Relaxed structures from a DFT study of these cases:
- B in place of one Ta atom 0.8 Å below the Si-terminated TaSi2(10-12) surface
- B in place of one Ta atom 1.2 Å below the Si-terminated TaSi2(10-12) surface
- B in place of one Ta atom 3.3 Å below the Si-terminated TaSi2(10-12) surface
- B in place of one Ta atom 4.2 Å below the Si-terminated TaSi2(10-12) surface

They can include metastable forms, forms that only their symmetry keeps from distorting, and reference structures, such as a clean host or a free molecule. Many lattices were held, and may come from another functional. Learned potentials proposed many of the starting structures, and made any amorphous part.

A slab (1 B, 52 Si and 23 Ta atoms), relaxed in rev-vdW-DF2 with the first 24 atoms held:
76
Lattice="9.6002 0 0 0 10.607 0 0 0 23.9" pbc="T T F"
Si 1.147 6.573 5.538
Si 5.947 6.573 5.538
Si 3.547 10.157 5.5
Si 8.347 10.157 5.5
Si 2.4 2.47 5.988
Si 7.2 2.47 5.988
Si 3.654 5.536 6.361
Si 8.454 5.536 6.361
Ta 1.2 9.047 6.38
Ta 6 9.047 6.38
Ta 0 1.433 6.81
Ta 4.8 1.433 6.81
Ta 1.2 4.425 7.24
Ta 6 4.425 7.24
Si 3.654 7.937 7.259
Si 8.454 7.937 7.259
Si 2.4 0.395 7.632
Si 7.2 0.395 7.632
Si 3.547 3.315 8.12
Si 8.347 3.315 8.12
Si 1.147 6.899 8.082
Si 5.947 6.899 8.082
Si 0 9.819 8.569
Si 4.8 9.819 8.569
Si 1.252 2.266 8.946
Si 6.048 2.259 8.914
Ta 3.595 5.798 8.98
Ta 8.393 5.794 8.99
Ta 2.394 8.768 9.415
Ta 7.193 8.774 9.408
Ta 8.382 1.147 9.83
Ta 3.596 1.16 9.831
Si 1.259 4.687 9.817
Si 6.045 4.667 9.818
Si 0.003 7.776 10.259
Si 4.805 7.759 10.253
Si 8.388 3.63 10.639
Si 5.931 0.021 10.71
Si 1.135 0.053 10.714
Si 3.549 3.654 10.661
Si 7.156 6.598 11.141
Si 2.373 6.616 11.151
Ta 6.001 2.515 11.513
Ta 1.193 2.568 11.577
Si 3.633 9.626 11.556
Si 8.424 9.643 11.57
Ta 0.003 5.553 11.93
Ta 4.807 5.545 11.962
Si 3.65 1.411 12.434
Si 8.491 1.47 12.436
Ta 1.144 8.538 12.55
Ta 5.959 8.467 12.551
Si 2.417 4.501 12.748
Si 7.226 4.468 12.665
Si 5.929 0.406 13.236
Si 1.132 0.474 13.241
Si 3.439 7.389 13.332
Si 8.274 7.406 13.304
Si 4.757 3.284 13.667
Si 9.509 3.764 14.02
Ta 3.589 9.898 14.105
Ta 8.383 9.931 14.108
Si 6.138 6.126 14.247
Si 1.269 6.257 14.183
Ta 7.183 2.297 14.473
Ta 2.382 2.371 14.467
B 7.444 4.514 14.703
Ta 3.65 5.234 14.882
Si 0.063 1.289 15.344
Si 6.04 9.479 15.282
Si 1.255 9.662 15.296
Si 4.856 1.243 15.351
Si 9.479 7.775 15.368
Si 4.502 7.693 15.528
Si 5.735 3.983 15.836
Si 1.396 4.355 15.88

A slab (1 B, 52 Si and 23 Ta atoms), relaxed in rev-vdW-DF2 with the first 24 atoms held:
76
Lattice="9.6002 0 0 0 10.607 0 0 0 23.9" pbc="T T F"
Si 1.147 6.573 5.538
Si 5.947 6.573 5.538
Si 3.547 10.157 5.5
Si 8.347 10.157 5.5
Si 2.4 2.47 5.988
Si 7.2 2.47 5.988
Si 3.654 5.536 6.361
Si 8.454 5.536 6.361
Ta 1.2 9.047 6.38
Ta 6 9.047 6.38
Ta 0 1.433 6.81
Ta 4.8 1.433 6.81
Ta 1.2 4.425 7.24
Ta 6 4.425 7.24
Si 3.654 7.937 7.259
Si 8.454 7.937 7.259
Si 2.4 0.395 7.632
Si 7.2 0.395 7.632
Si 3.547 3.315 8.12
Si 8.347 3.315 8.12
Si 1.147 6.899 8.082
Si 5.947 6.899 8.082
Si 0 9.819 8.569
Si 4.8 9.819 8.569
Si 1.252 2.264 8.943
Si 6.056 2.264 8.914
Ta 3.587 5.782 8.977
Ta 8.394 5.784 9.003
Ta 2.387 8.77 9.406
Ta 7.192 8.765 9.41
Ta 3.602 1.163 9.816
Ta 8.398 1.167 9.819
Si 1.229 4.67 9.842
Si 6.049 4.65 9.827
Si 4.797 7.745 10.204
Si 9.596 7.755 10.211
Si 5.937 0.049 10.696
Si 1.138 0.067 10.714
Si 3.541 3.643 10.675
Si 8.33 3.657 10.731
Si 7.182 6.549 11.193
Si 2.39 6.562 11.155
Ta 5.986 2.521 11.508
Si 3.648 9.645 11.528
Si 8.442 9.667 11.55
Ta 1.185 2.546 11.583
Ta 4.814 5.54 11.954
Ta 0.026 5.55 12.037
Si 3.652 1.417 12.409
Si 8.444 1.418 12.421
Ta 1.192 8.521 12.396
Ta 5.972 8.525 12.401
Si 2.425 4.513 12.788
Si 7.169 4.422 12.928
Si 8.356 7.527 13.12
Si 3.558 7.436 13.229
Si 5.93 0.368 13.295
Si 1.129 0.361 13.369
Si 4.765 3.255 13.717
Si 9.511 3.409 13.824
Ta 3.535 9.897 14.098
Si 5.913 6.485 14.248
Ta 8.354 9.864 14.152
Si 1.41 6.57 14.322
Ta 7.164 2.244 14.491
Ta 2.384 2.299 14.468
B 9.465 5.328 14.701
Ta 3.695 5.285 14.905
Si 1.15 8.955 15.062
Si 5.964 9.039 15.08
Si 4.828 1.239 15.327
Si 9.598 1.396 15.334
Si 8.051 6.653 15.312
Si 1.39 4.371 15.644
Si 3.886 7.74 15.647
Si 5.911 4.167 15.665

A slab (1 B, 52 Si and 23 Ta atoms), relaxed in rev-vdW-DF2 with the first 24 atoms held:
76
Lattice="9.6002 0 0 0 10.607 0 0 0 23.9" pbc="T T F"
Si 1.147 6.573 5.538
Si 5.947 6.573 5.538
Si 3.547 10.157 5.5
Si 8.347 10.157 5.5
Si 2.4 2.47 5.988
Si 7.2 2.47 5.988
Si 3.654 5.536 6.361
Si 8.454 5.536 6.361
Ta 1.2 9.047 6.38
Ta 6 9.047 6.38
Ta 0 1.433 6.81
Ta 4.8 1.433 6.81
Ta 1.2 4.425 7.24
Ta 6 4.425 7.24
Si 3.654 7.937 7.259
Si 8.454 7.937 7.259
Si 2.4 0.395 7.632
Si 7.2 0.395 7.632
Si 3.547 3.315 8.12
Si 8.347 3.315 8.12
Si 1.147 6.899 8.082
Si 5.947 6.899 8.082
Si 0 9.819 8.569
Si 4.8 9.819 8.569
Si 1.257 2.262 8.93
Si 6.06 2.264 8.917
Ta 3.586 5.796 8.979
Ta 8.394 5.792 8.989
Ta 2.395 8.762 9.418
Ta 7.19 8.774 9.406
Ta 3.602 1.165 9.826
Ta 8.405 1.157 9.828
Si 1.249 4.672 9.82
Si 6.05 4.672 9.825
Si 4.803 7.756 10.235
Si 0.002 7.76 10.261
Si 3.551 3.654 10.647
Si 1.139 0.03 10.719
Si 5.936 0.05 10.706
Si 8.314 3.66 10.668
Si 7.149 6.6 11.136
Si 2.372 6.608 11.165
Ta 6.002 2.547 11.516
Si 8.431 9.62 11.545
Ta 1.222 2.536 11.554
Si 3.645 9.631 11.553
Ta 9.593 5.555 11.937
Ta 4.792 5.546 11.954
Si 3.671 1.414 12.416
Si 8.465 1.443 12.426
Ta 5.982 8.532 12.477
Ta 1.124 8.514 12.575
Si 2.431 4.492 12.756
Si 7.21 4.477 12.922
Si 1.129 0.429 13.246
Si 5.962 0.442 13.269
Si 3.463 7.406 13.343
Si 8.203 7.307 13.358
Si 9.461 3.54 13.57
Si 4.785 3.265 13.721
Ta 3.604 9.917 14.105
Ta 8.337 9.89 14.071
Si 1.245 6.257 14.177
Si 6.001 6.34 14.165
Ta 2.378 2.312 14.459
Ta 7.255 2.32 14.522
Ta 3.631 5.219 14.927
Si 6.006 9.282 15.193
Si 4.916 1.229 15.37
Si 9.483 7.784 15.394
Si 1.319 9.628 15.365
Si 9.583 1.051 15.472
B 0.209 3.004 15.463
Si 4.294 7.682 15.639
Si 5.917 4.202 15.665
Si 1.53 4.331 16.029

A slab (1 B, 52 Si and 23 Ta atoms), relaxed in rev-vdW-DF2 with the first 24 atoms held:
76
Lattice="9.6002 0 0 0 10.607 0 0 0 23.9" pbc="T T F"
Si 1.147 6.573 5.538
Si 5.947 6.573 5.538
Si 3.547 10.157 5.5
Si 8.347 10.157 5.5
Si 2.4 2.47 5.988
Si 7.2 2.47 5.988
Si 3.654 5.536 6.361
Si 8.454 5.536 6.361
Ta 1.2 9.047 6.38
Ta 6 9.047 6.38
Ta 0 1.433 6.81
Ta 4.8 1.433 6.81
Ta 1.2 4.425 7.24
Ta 6 4.425 7.24
Si 3.654 7.937 7.259
Si 8.454 7.937 7.259
Si 2.4 0.395 7.632
Si 7.2 0.395 7.632
Si 3.547 3.315 8.12
Si 8.347 3.315 8.12
Si 1.147 6.899 8.082
Si 5.947 6.899 8.082
Si 0 9.819 8.569
Si 4.8 9.819 8.569
Si 1.252 2.258 8.933
Si 6.05 2.257 8.955
Ta 3.597 5.777 8.979
Ta 8.393 5.788 8.962
Ta 2.385 8.776 9.406
Ta 7.185 8.783 9.391
Ta 3.592 1.156 9.839
Si 1.256 4.665 9.816
Si 6.046 4.674 9.813
Ta 8.391 1.16 9.863
Si 4.782 7.762 10.21
Si 9.586 7.752 10.209
Si 1.109 0.049 10.707
Si 5.927 0.058 10.74
Si 3.55 3.627 10.712
Si 8.368 3.639 10.676
Si 2.375 6.573 11.128
Si 7.181 6.655 11.087
Ta 1.156 2.528 11.558
Ta 6.029 2.571 11.604
Si 3.659 9.633 11.559
Si 8.447 9.63 11.556
Ta 0.014 5.548 11.944
Ta 4.793 5.564 11.936
Si 3.675 1.432 12.437
Ta 1.184 8.499 12.407
Ta 5.966 8.521 12.405
Si 8.271 1.432 12.615
Si 7.189 4.736 12.593
Si 2.394 4.478 12.777
Si 1.18 0.351 13.239
Si 3.508 7.372 13.276
Si 8.336 7.4 13.269
Si 6.042 0.373 13.411
Si 9.563 3.207 13.8
Si 4.95 3.139 13.941
B 7.165 3.304 14.003
Ta 3.518 9.819 14.131
Ta 8.387 9.83 14.135
Si 5.962 6.404 14.234
Si 1.209 6.366 14.252
Ta 2.413 2.276 14.486
Ta 3.629 5.179 14.889
Ta 8.39 5.205 14.854
Si 6.006 8.883 15.049
Si 1.18 8.897 15.078
Si 4.753 1.087 15.374
Si 0.469 0.804 15.479
Si 1.168 4.352 15.723
Si 6.084 4.415 15.74
Si 3.95 7.616 15.678
Si 8.775 7.608 15.697

A slab (1 B, 52 Si and 23 Ta atoms), relaxed in rev-vdW-DF2 with the first 24 atoms held:
76
Lattice="9.6002 0 0 0 10.607 0 0 0 23.9" pbc="T T F"
Si 1.147 6.573 5.538
Si 5.947 6.573 5.538
Si 3.547 10.157 5.5
Si 8.347 10.157 5.5
Si 2.4 2.47 5.988
Si 7.2 2.47 5.988
Si 3.654 5.536 6.361
Si 8.454 5.536 6.361
Ta 1.2 9.047 6.38
Ta 6 9.047 6.38
Ta 0 1.433 6.81
Ta 4.8 1.433 6.81
Ta 1.2 4.425 7.24
Ta 6 4.425 7.24
Si 3.654 7.937 7.259
Si 8.454 7.937 7.259
Si 2.4 0.395 7.632
Si 7.2 0.395 7.632
Si 3.547 3.315 8.12
Si 8.347 3.315 8.12
Si 1.147 6.899 8.082
Si 5.947 6.899 8.082
Si 0 9.819 8.569
Si 4.8 9.819 8.569
Si 1.253 2.271 8.935
Si 6.056 2.272 8.939
Ta 3.591 5.785 8.977
Ta 8.395 5.786 8.977
Ta 2.385 8.779 9.403
Ta 7.196 8.758 9.413
Ta 3.599 1.17 9.836
Ta 8.391 1.163 9.84
Si 1.246 4.693 9.826
Si 6.041 4.675 9.827
Si 4.781 7.752 10.202
Si 9.597 7.752 10.218
Si 5.957 0.057 10.64
Si 1.132 0.07 10.684
Si 3.553 3.653 10.693
Si 8.335 3.654 10.722
Si 2.383 6.589 11.149
Si 7.199 6.549 11.153
Si 3.63 9.631 11.544
Ta 6.014 2.523 11.59
Ta 1.168 2.568 11.591
Si 8.449 9.649 11.563
Ta 0.018 5.581 11.962
Ta 4.803 5.574 11.952
Si 3.653 1.467 12.446
Ta 1.198 8.539 12.41
Ta 5.991 8.479 12.367
Si 8.46 1.473 12.477
Si 2.407 4.546 12.782
Si 7.187 4.581 12.827
Si 5.745 0.256 13.106
Si 1.101 0.422 13.221
Si 3.542 7.444 13.286
Si 8.351 7.446 13.297
Si 4.846 3.307 13.773
Si 0.046 3.39 13.811
B 7.048 1.508 13.889
Ta 3.517 9.945 14.139
Ta 8.341 9.96 14.125
Si 6.017 6.446 14.194
Si 1.231 6.381 14.261
Ta 2.406 2.381 14.456
Ta 3.667 5.272 14.906
Ta 8.42 5.335 14.952
Si 5.958 8.991 15.016
Si 1.215 8.846 15.07
Si 5.829 0.945 15.47
Si 0.949 0.613 15.596
Si 3.876 7.746 15.704
Si 8.701 7.747 15.721
Si 1.19 4.4 15.783
Si 6.047 4.664 15.828

A slab (1 B, 52 Si and 23 Ta atoms), relaxed in rev-vdW-DF2 with the first 24 atoms held:
76
Lattice="9.6002 0 0 0 10.607 0 0 0 23.9" pbc="T T F"
Si 1.147 6.573 5.538
Si 5.947 6.573 5.538
Si 3.547 10.157 5.5
Si 8.347 10.157 5.5
Si 2.4 2.47 5.988
Si 7.2 2.47 5.988
Si 3.654 5.536 6.361
Si 8.454 5.536 6.361
Ta 1.2 9.047 6.38
Ta 6 9.047 6.38
Ta 0 1.433 6.81
Ta 4.8 1.433 6.81
Ta 1.2 4.425 7.24
Ta 6 4.425 7.24
Si 3.654 7.937 7.259
Si 8.454 7.937 7.259
Si 2.4 0.395 7.632
Si 7.2 0.395 7.632
Si 3.547 3.315 8.12
Si 8.347 3.315 8.12
Si 1.147 6.899 8.082
Si 5.947 6.899 8.082
Si 0 9.819 8.569
Si 4.8 9.819 8.569
Si 1.251 2.265 8.927
Si 6.057 2.256 8.9
Ta 3.586 5.788 8.975
Ta 8.383 5.796 8.976
Ta 2.388 8.772 9.411
Ta 7.191 8.763 9.413
Ta 3.6 1.162 9.831
Ta 8.402 1.16 9.844
Si 1.238 4.685 9.819
Si 6.045 4.678 9.826
Si 9.583 7.749 10.23
Si 4.798 7.753 10.216
Si 1.11 0.049 10.703
Si 5.934 0.032 10.736
Si 8.342 3.641 10.69
Si 3.525 3.657 10.673
Si 2.372 6.581 11.138
Si 7.179 6.558 11.185
Ta 1.166 2.546 11.546
Ta 6.011 2.516 11.46
Si 3.669 9.62 11.564
Si 8.454 9.65 11.568
Ta 0 5.547 11.977
Ta 4.795 5.562 11.97
Si 3.635 1.411 12.413
Ta 1.198 8.52 12.419
Ta 5.975 8.536 12.414
Si 8.285 1.482 12.566
Si 2.361 4.503 12.779
Si 7.198 4.462 12.812
Si 1.169 0.398 13.231
Si 3.541 7.427 13.272
Si 8.348 7.414 13.303
Si 6.083 0.455 13.408
Si 4.797 3.314 13.487
Si 9.568 3.251 13.792
Ta 8.408 9.867 14.148
Ta 3.555 9.901 14.152
Si 1.227 6.397 14.277
Si 5.985 6.389 14.288
Ta 2.462 2.362 14.498
Ta 3.626 5.187 14.889
Ta 8.428 5.272 14.927
Si 1.213 8.947 15.078
Si 6.061 8.862 15.052
Si 0.557 0.83 15.501
Si 4.724 1.115 15.491
B 4.57 3.1 15.489
Si 6.157 4.304 15.708
Si 1.129 4.36 15.738
Si 3.982 7.662 15.685
Si 8.821 7.655 15.727

A slab (1 B, 52 Si and 23 Ta atoms), relaxed in rev-vdW-DF2 with the first 24 atoms held:
76
Lattice="9.6002 0 0 0 10.607 0 0 0 23.9" pbc="T T F"
Si 1.147 6.573 5.538
Si 5.947 6.573 5.538
Si 3.547 10.157 5.5
Si 8.347 10.157 5.5
Si 2.4 2.47 5.988
Si 7.2 2.47 5.988
Si 3.654 5.536 6.361
Si 8.454 5.536 6.361
Ta 1.2 9.047 6.38
Ta 6 9.047 6.38
Ta 0 1.433 6.81
Ta 4.8 1.433 6.81
Ta 1.2 4.425 7.24
Ta 6 4.425 7.24
Si 3.654 7.937 7.259
Si 8.454 7.937 7.259
Si 2.4 0.395 7.632
Si 7.2 0.395 7.632
Si 3.547 3.315 8.12
Si 8.347 3.315 8.12
Si 1.147 6.899 8.082
Si 5.947 6.899 8.082
Si 0 9.819 8.569
Si 4.8 9.819 8.569
Si 1.249 2.262 8.93
Si 6.05 2.259 8.943
Ta 3.596 5.805 8.985
Ta 8.381 5.781 8.981
Ta 2.387 8.767 9.399
Ta 7.195 8.77 9.369
Ta 3.607 1.146 9.845
Ta 8.405 1.171 9.811
Si 1.236 4.664 9.827
Si 6.048 4.675 9.843
Si 9.563 7.754 10.197
Si 4.894 7.789 10.367
Si 1.09 0.04 10.721
Si 5.981 0.037 10.718
Si 3.55 3.668 10.698
Si 8.327 3.653 10.68
Si 2.334 6.558 11.13
Si 7.116 6.688 11.118
Ta 1.205 2.527 11.541
Si 8.414 9.645 11.531
Si 3.567 9.654 11.526
Ta 5.997 2.53 11.566
Ta 4.752 5.606 11.979
Ta 9.559 5.556 11.961
Si 3.645 1.427 12.431
Si 8.458 1.44 12.41
Ta 1.127 8.495 12.396
B 4.828 8.237 12.482
Si 2.339 4.502 12.801
Si 7.143 4.532 12.777
Si 1.165 0.33 13.322
Si 6.021 0.316 13.338
Si 8.327 7.406 13.273
Si 3.242 7.277 13.362
Si 4.777 3.258 13.815
Si 9.582 3.258 13.79
Si 6.087 8.58 14.044
Ta 3.541 9.774 14.074
Ta 8.393 9.876 14.105
Si 5.946 6.21 14.375
Si 1.092 6.405 14.356
Ta 2.375 2.272 14.48
Ta 7.184 2.289 14.486
Ta 8.368 5.222 14.908
Ta 3.566 5.218 14.957
Si 1.188 8.865 15.08
Si 0.045 1.231 15.33
Si 4.827 1.222 15.274
Si 3.979 7.709 15.646
Si 1.144 4.307 15.705
Si 8.703 7.693 15.691
Si 5.923 4.23 15.787

A slab (1 B, 52 Si and 23 Ta atoms), relaxed in rev-vdW-DF2 with the first 24 atoms held:
76
Lattice="9.6002 0 0 0 10.607 0 0 0 23.9" pbc="T T F"
Si 1.147 6.573 5.538
Si 5.947 6.573 5.538
Si 3.547 10.157 5.5
Si 8.347 10.157 5.5
Si 2.4 2.47 5.988
Si 7.2 2.47 5.988
Si 3.654 5.536 6.361
Si 8.454 5.536 6.361
Ta 1.2 9.047 6.38
Ta 6 9.047 6.38
Ta 0 1.433 6.81
Ta 4.8 1.433 6.81
Ta 1.2 4.425 7.24
Ta 6 4.425 7.24
Si 3.654 7.937 7.259
Si 8.454 7.937 7.259
Si 2.4 0.395 7.632
Si 7.2 0.395 7.632
Si 3.547 3.315 8.12
Si 8.347 3.315 8.12
Si 1.147 6.899 8.082
Si 5.947 6.899 8.082
Si 0 9.819 8.569
Si 4.8 9.819 8.569
Si 6.041 2.246 8.944
Si 1.251 2.261 8.926
Ta 3.595 5.79 8.991
Ta 8.371 5.793 8.999
Ta 2.411 8.756 9.438
Ta 7.206 8.767 9.367
Ta 3.597 1.149 9.832
Ta 8.405 1.168 9.812
Si 1.216 4.662 9.818
Si 6.04 4.666 9.839
Si 9.585 7.773 10.193
Si 4.857 7.792 10.312
Si 1.13 0.054 10.717
Si 3.501 3.62 10.674
Si 8.314 3.649 10.679
Si 5.937 10.605 10.746
Si 2.341 6.529 11.135
Si 7.141 6.729 11.198
Ta 1.165 2.541 11.54
Si 8.425 9.646 11.527
Ta 5.971 2.51 11.562
Si 3.692 9.679 11.572
Ta 4.743 5.494 11.979
Ta 9.554 5.543 11.978
Si 8.432 1.429 12.406
Si 3.604 1.451 12.432
B 5.512 7.506 12.416
Ta 1.232 8.532 12.357
Si 2.324 4.49 12.811
Si 7.154 4.462 12.774
Si 8.528 7.484 13.22
Si 1.125 0.354 13.335
Si 5.916 0.354 13.329
Si 3.365 7.319 13.308
Si 4.755 3.24 13.83
Si 9.554 3.26 13.792
Si 5.884 8.683 14.018
Ta 8.351 9.899 14.093
Ta 3.475 9.871 14.155
Si 5.897 6.201 14.347
Si 1.147 6.462 14.424
Ta 2.346 2.293 14.501
Ta 7.162 2.283 14.483
Ta 3.56 5.217 14.944
Ta 8.328 5.253 14.878
Si 1.08 8.855 15.039
Si 4.788 1.246 15.33
Si 9.592 1.262 15.334
Si 7.837 7.731 15.496
Si 3.972 7.731 15.62
Si 1.093 4.324 15.702
Si 5.924 4.215 15.792

A slab (1 B, 52 Si and 23 Ta atoms), relaxed in rev-vdW-DF2 with the first 24 atoms held:
76
Lattice="9.6002 0 0 0 10.607 0 0 0 23.9" pbc="T T F"
Si 1.147 6.573 5.538
Si 5.947 6.573 5.538
Si 3.547 10.157 5.5
Si 8.347 10.157 5.5
Si 2.4 2.47 5.988
Si 7.2 2.47 5.988
Si 3.654 5.536 6.361
Si 8.454 5.536 6.361
Ta 1.2 9.047 6.38
Ta 6 9.047 6.38
Ta 0 1.433 6.81
Ta 4.8 1.433 6.81
Ta 1.2 4.425 7.24
Ta 6 4.425 7.24
Si 3.654 7.937 7.259
Si 8.454 7.937 7.259
Si 2.4 0.395 7.632
Si 7.2 0.395 7.632
Si 3.547 3.315 8.12
Si 8.347 3.315 8.12
Si 1.147 6.899 8.082
Si 5.947 6.899 8.082
Si 0 9.819 8.569
Si 4.8 9.819 8.569
Si 6.042 2.239 8.945
Si 1.252 2.265 8.932
Ta 3.595 5.788 8.969
Ta 8.379 5.789 8.99
Ta 2.405 8.76 9.438
Ta 7.201 8.781 9.365
Ta 3.598 1.153 9.843
Ta 8.4 1.166 9.825
Si 1.239 4.672 9.813
Si 6.045 4.655 9.826
Si 9.582 7.759 10.201
Si 4.866 7.741 10.347
Si 1.14 0.054 10.715
Si 3.535 3.648 10.684
Si 8.319 3.656 10.676
Si 5.919 10.591 10.757
Si 2.38 6.566 11.145
Si 7.044 6.723 11.102
Ta 1.179 2.548 11.547
Si 8.43 9.672 11.535
Ta 5.985 2.52 11.565
Si 3.697 9.645 11.59
Ta 4.779 5.539 11.953
Ta 9.587 5.528 11.966
Si 3.618 1.447 12.43
Si 8.435 1.437 12.427
Ta 1.187 8.523 12.403
Si 2.369 4.516 12.787
Si 7.149 4.492 12.775
Si 8.38 7.495 12.979
Si 3.527 7.424 13.242
Si 5.97 0.29 13.319
Si 1.123 0.388 13.28
Si 4.77 3.274 13.807
Si 9.554 3.285 13.796
Ta 8.325 9.829 14.132
Ta 3.511 9.87 14.184
Si 5.875 6.294 14.278
Si 1.168 6.468 14.253
Ta 2.355 2.307 14.49
Ta 7.162 2.297 14.482
Si 5.856 8.891 14.699
B 7.448 7.591 14.753
Ta 8.346 5.347 14.856
Ta 3.555 5.24 14.953
Si 1.142 9.069 15.068
Si 0.03 1.221 15.328
Si 4.83 1.292 15.311
Si 5.942 4.293 15.737
Si 1.137 4.373 15.659
Si 3.666 7.68 15.659
Si 9.151 7.545 16.008

A slab (1 B, 52 Si and 23 Ta atoms), relaxed in rev-vdW-DF2 with the first 24 atoms held:
76
Lattice="9.6002 0 0 0 10.607 0 0 0 23.9" pbc="T T F"
Si 1.147 6.573 5.538
Si 5.947 6.573 5.538
Si 3.547 10.157 5.5
Si 8.347 10.157 5.5
Si 2.4 2.47 5.988
Si 7.2 2.47 5.988
Si 3.654 5.536 6.361
Si 8.454 5.536 6.361
Ta 1.2 9.047 6.38
Ta 6 9.047 6.38
Ta 0 1.433 6.81
Ta 4.8 1.433 6.81
Ta 1.2 4.425 7.24
Ta 6 4.425 7.24
Si 3.654 7.937 7.259
Si 8.454 7.937 7.259
Si 2.4 0.395 7.632
Si 7.2 0.395 7.632
Si 3.547 3.315 8.12
Si 8.347 3.315 8.12
Si 1.147 6.899 8.082
Si 5.947 6.899 8.082
Si 0 9.819 8.569
Si 4.8 9.819 8.569
Si 1.254 2.264 8.922
Si 5.982 2.219 9.016
Ta 3.601 5.792 8.964
Ta 8.388 5.767 8.978
Ta 2.39 8.764 9.4
Ta 7.183 8.806 9.423
Ta 3.593 1.155 9.808
Si 1.276 4.648 9.825
Si 6.05 4.64 9.845
Ta 8.383 1.15 9.898
Si 9.592 7.745 10.203
Si 4.802 7.775 10.192
Si 1.155 0.032 10.724
Si 3.617 3.646 10.676
Si 8.317 3.619 10.681
Si 5.965 0.297 10.77
Si 2.387 6.559 11.131
Si 7.19 6.59 11.117
Ta 1.272 2.533 11.53
Si 3.664 9.625 11.533
Si 8.479 9.58 11.563
Ta 4.821 5.608 11.949
B 7.025 1.919 11.975
Ta 9.598 5.528 11.953
Si 3.667 1.45 12.357
Ta 1.206 8.481 12.393
Ta 5.996 8.519 12.376
Si 8.84 1.274 12.521
Si 7.083 4.375 12.681
Si 2.425 4.528 12.75
Si 3.544 7.409 13.269
Si 8.336 7.375 13.253
Si 1.33 0.272 13.428
Si 6.112 0.276 13.367
Si 4.876 3.393 13.601
Si 0.09 3.308 13.741
Ta 3.68 9.873 14.09
Ta 8.471 9.822 14.154
Ta 7.268 2.301 14.319
Si 1.224 6.406 14.276
Si 6.024 6.438 14.294
Ta 2.485 2.34 14.433
Ta 3.635 5.242 14.903
Ta 8.423 5.215 14.851
Si 1.307 8.814 15.051
Si 6.071 8.855 15.053
Si 4.951 1.377 15.173
Si 0.084 1.321 15.294
Si 6.005 4.314 15.632
Si 1.219 4.327 15.687
Si 8.742 7.623 15.658
Si 3.932 7.67 15.674

A slab (1 B, 52 Si and 23 Ta atoms), relaxed in rev-vdW-DF2 with the first 24 atoms held:
76
Lattice="9.6002 0 0 0 10.607 0 0 0 23.9" pbc="T T F"
Si 1.147 6.573 5.538
Si 5.947 6.573 5.538
Si 3.547 10.157 5.5
Si 8.347 10.157 5.5
Si 2.4 2.47 5.988
Si 7.2 2.47 5.988
Si 3.654 5.536 6.361
Si 8.454 5.536 6.361
Ta 1.2 9.047 6.38
Ta 6 9.047 6.38
Ta 0 1.433 6.81
Ta 4.8 1.433 6.81
Ta 1.2 4.425 7.24
Ta 6 4.425 7.24
Si 3.654 7.937 7.259
Si 8.454 7.937 7.259
Si 2.4 0.395 7.632
Si 7.2 0.395 7.632
Si 3.547 3.315 8.12
Si 8.347 3.315 8.12
Si 1.147 6.899 8.082
Si 5.947 6.899 8.082
Si 0 9.819 8.569
Si 4.8 9.819 8.569
Si 1.251 2.271 8.925
Ta 3.6 5.793 8.969
Ta 8.386 5.776 8.977
Si 5.995 2.196 9.077
Ta 2.394 8.769 9.41
Ta 7.183 8.802 9.418
Ta 3.564 1.146 9.784
Ta 8.439 1.141 9.79
Si 1.251 4.653 9.827
Si 6.064 4.616 9.857
Si 4.808 7.776 10.212
Si 9.579 7.76 10.207
Si 1.153 0.053 10.717
Si 3.59 3.631 10.674
Si 8.283 3.626 10.667
Si 5.987 0.294 10.814
Si 2.37 6.573 11.13
Si 7.174 6.593 11.137
Ta 1.217 2.535 11.542
Si 3.689 9.646 11.544
Si 8.432 9.645 11.565
Ta 9.589 5.548 11.958
Ta 4.795 5.591 11.955
Si 3.803 1.411 12.389
Si 8.428 1.407 12.395
Ta 1.188 8.508 12.396
Ta 5.988 8.535 12.428
B 6.006 1.576 12.589
Si 7.14 4.443 12.723
Si 2.39 4.524 12.745
Si 1.213 0.348 13.318
Si 3.538 7.415 13.26
Si 8.336 7.395 13.271
Si 4.92 3.355 13.52
Si 9.589 3.291 13.752
Si 6.003 0.066 14.044
Ta 3.562 9.859 14.117
Si 6.02 6.345 14.219
Ta 8.436 9.838 14.167
Si 1.197 6.405 14.274
Ta 2.419 2.345 14.417
Ta 7.189 2.283 14.431
Ta 3.615 5.209 14.893
Ta 8.405 5.24 14.898
Si 1.221 8.84 15.046
Si 6.027 8.58 15.196
Si 0.091 1.288 15.282
Si 4.723 1.63 15.407
Si 1.173 4.332 15.683
Si 5.968 4.304 15.683
Si 3.711 7.641 15.687
Si 8.674 7.642 15.695
